Relaxed surfaces of NiAl (Pm-3m)

Miller indices refer to the conventional cell with roughly a = 2.9 Å. A slab's termination, or an adsorbate's site, needn't be the most stable one. Unless it was free, the lattice is the bulk crystal's, which may come from another functional.

A (211) slab (16 Al and 16 Ni atoms), relaxed in r2SCAN:
32
Lattice="4.9595 0 0 0 8.0988 0 0 0 23.3316" pbc="T T F"
Al 0.789 0 7.094
Ni 3.227 0 7.301
Al 4.17 2.049 8.081
Al 4.17 6.049 8.081
Ni 1.679 1.936 8.29
Ni 1.679 6.163 8.29
Al 2.545 4.049 9.129
Ni 0.105 4.049 9.26
Al 2.452 0 9.478
Ni 4.921 0 9.47
Al 0.848 2.036 10.516
Ni 3.36 2.063 10.48
Ni 3.36 6.036 10.48
Al 0.848 6.063 10.516
Ni 1.783 4.049 11.549
Al 4.226 4.049 11.595
Al 4.04 0 11.737
Ni 1.523 0 11.783
Al 2.459 2.013 12.815
Al 2.459 6.085 12.815
Ni 4.906 1.986 12.851
Ni 4.906 6.113 12.851
Al 0.855 4.049 13.853
Ni 3.345 4.049 13.862
Ni 3.202 0 14.072
Al 0.761 0 14.203
Ni 1.628 2.113 15.041
Ni 1.628 5.985 15.041
Al 4.096 2 15.25
Al 4.096 6.099 15.25
Ni 0.079 4.049 16.03
Al 2.517 4.049 16.237

A (211) slab with F added as an adsorbate (32 Al, 1 F and 32 Ni atoms), relaxed in r2SCAN with the first 36 atoms held:
65
Lattice="4.9595 8.0988 0 -4.9595 8.0988 0 0 0 23.3316" pbc="T T F"
Al -4.17 8.099 5.844
Al 0.789 8.099 5.844
Ni -1.732 8.099 6.051
Ni 3.227 8.099 6.051
Al -0.79 2.049 6.831
Al -0.79 6.049 6.831
Al -0.79 10.148 6.831
Al -0.79 14.148 6.831
Ni -3.281 6.163 7.04
Ni 1.679 6.163 7.04
Ni -3.281 10.035 7.04
Ni 1.679 10.035 7.04
Al -2.414 4.049 7.879
Al -2.414 12.148 7.879
Ni 0.105 4.049 8.01
Ni 0.105 12.148 8.01
Al -2.508 8.099 8.228
Ni -0.038 8.099 8.22
Al 2.452 8.099 8.228
Ni 4.921 8.099 8.22
Ni -1.6 6.036 9.23
Ni 3.36 6.036 9.23
Ni -1.6 10.162 9.23
Ni 3.36 10.162 9.23
Al 0.848 2.036 9.266
Al 0.848 6.063 9.266
Al 0.848 10.135 9.266
Al 0.848 14.161 9.266
Al -0.733 4.049 10.345
Ni 1.783 4.049 10.299
Al -0.733 12.148 10.345
Ni 1.783 12.148 10.299
Ni -3.436 8.099 10.533
Al -0.92 8.099 10.487
Ni 1.523 8.099 10.533
Al 4.04 8.099 10.487
Ni -0.041 1.992 11.593
Al -2.496 6.085 11.562
Ni -0.041 6.107 11.593
Al 2.47 6.08 11.557
Al -2.489 10.118 11.557
Ni -0.044 10.091 11.576
Al 2.464 10.112 11.562
Ni -0.044 14.205 11.576
Ni -1.621 4.049 12.594
Al 0.845 4.049 12.589
Al 0.852 12.148 12.622
Ni -1.633 12.148 12.704
Ni -1.763 8.098 12.813
Ni 3.196 8.1 12.813
Al -4.198 8.11 12.948
Al 0.761 8.087 12.948
Ni -3.331 6.006 13.782
Ni 1.635 5.964 13.786
Ni -3.324 10.233 13.786
Ni 1.628 10.192 13.782
Al -0.85 10.087 13.945
Al -0.85 14.209 13.945
Al -0.869 1.985 13.993
Al -0.869 6.114 13.993
Ni 0.025 4.049 14.743
Ni 0.113 12.148 14.802
Al -2.452 4.049 14.956
Al 2.395 4.049 15.103
F -1.562 12.148 16.477

A (211) slab with F added as an adsorbate (32 Al, 1 F and 32 Ni atoms), relaxed in r2SCAN with the first 36 atoms held:
65
Lattice="4.9595 8.0988 0 -4.9595 8.0988 0 0 0 23.3316" pbc="T T F"
Al -4.17 8.099 5.844
Al 0.789 8.099 5.844
Ni -1.732 8.099 6.051
Ni 3.227 8.099 6.051
Al -0.79 2.049 6.831
Al -0.79 6.049 6.831
Al -0.79 10.148 6.831
Al -0.79 14.148 6.831
Ni -3.281 6.163 7.04
Ni 1.679 6.163 7.04
Ni -3.281 10.035 7.04
Ni 1.679 10.035 7.04
Al -2.414 4.049 7.879
Al -2.414 12.148 7.879
Ni 0.105 4.049 8.01
Ni 0.105 12.148 8.01
Al -2.508 8.099 8.228
Ni -0.038 8.099 8.22
Al 2.452 8.099 8.228
Ni 4.921 8.099 8.22
Ni -1.6 6.036 9.23
Ni 3.36 6.036 9.23
Ni -1.6 10.162 9.23
Ni 3.36 10.162 9.23
Al 0.848 2.036 9.266
Al 0.848 6.063 9.266
Al 0.848 10.135 9.266
Al 0.848 14.161 9.266
Al -0.733 4.049 10.345
Ni 1.783 4.049 10.299
Al -0.733 12.148 10.345
Ni 1.783 12.148 10.299
Ni -3.436 8.099 10.533
Al -0.92 8.099 10.487
Ni 1.523 8.099 10.533
Al 4.04 8.099 10.487
Al 2.476 6.08 11.542
Al -2.483 10.118 11.542
Ni -0.034 1.992 11.585
Al -2.486 6.082 11.563
Ni -0.034 6.106 11.585
Ni -0.044 10.09 11.604
Al 2.474 10.115 11.563
Ni -0.044 14.206 11.604
Ni -1.594 4.049 12.647
Al 0.855 4.049 12.634
Ni -1.618 12.148 12.649
Al 0.872 12.148 12.591
Ni -1.754 8.102 12.82
Ni 3.205 8.095 12.82
Al -4.191 8.096 12.95
Al 0.768 8.102 12.95
Ni 1.664 5.991 13.742
Ni -3.295 10.206 13.742
Ni -3.32 5.98 13.79
Ni 1.64 10.218 13.79
Al -0.853 1.996 13.974
Al -0.853 6.103 13.974
Al -0.843 10.079 14.009
Al -0.843 14.217 14.009
Ni 0.028 4.049 14.836
Ni 0.098 12.148 14.762
Al -2.438 4.049 14.993
Al -2.371 12.148 15.042
F 1.582 4.049 16.428
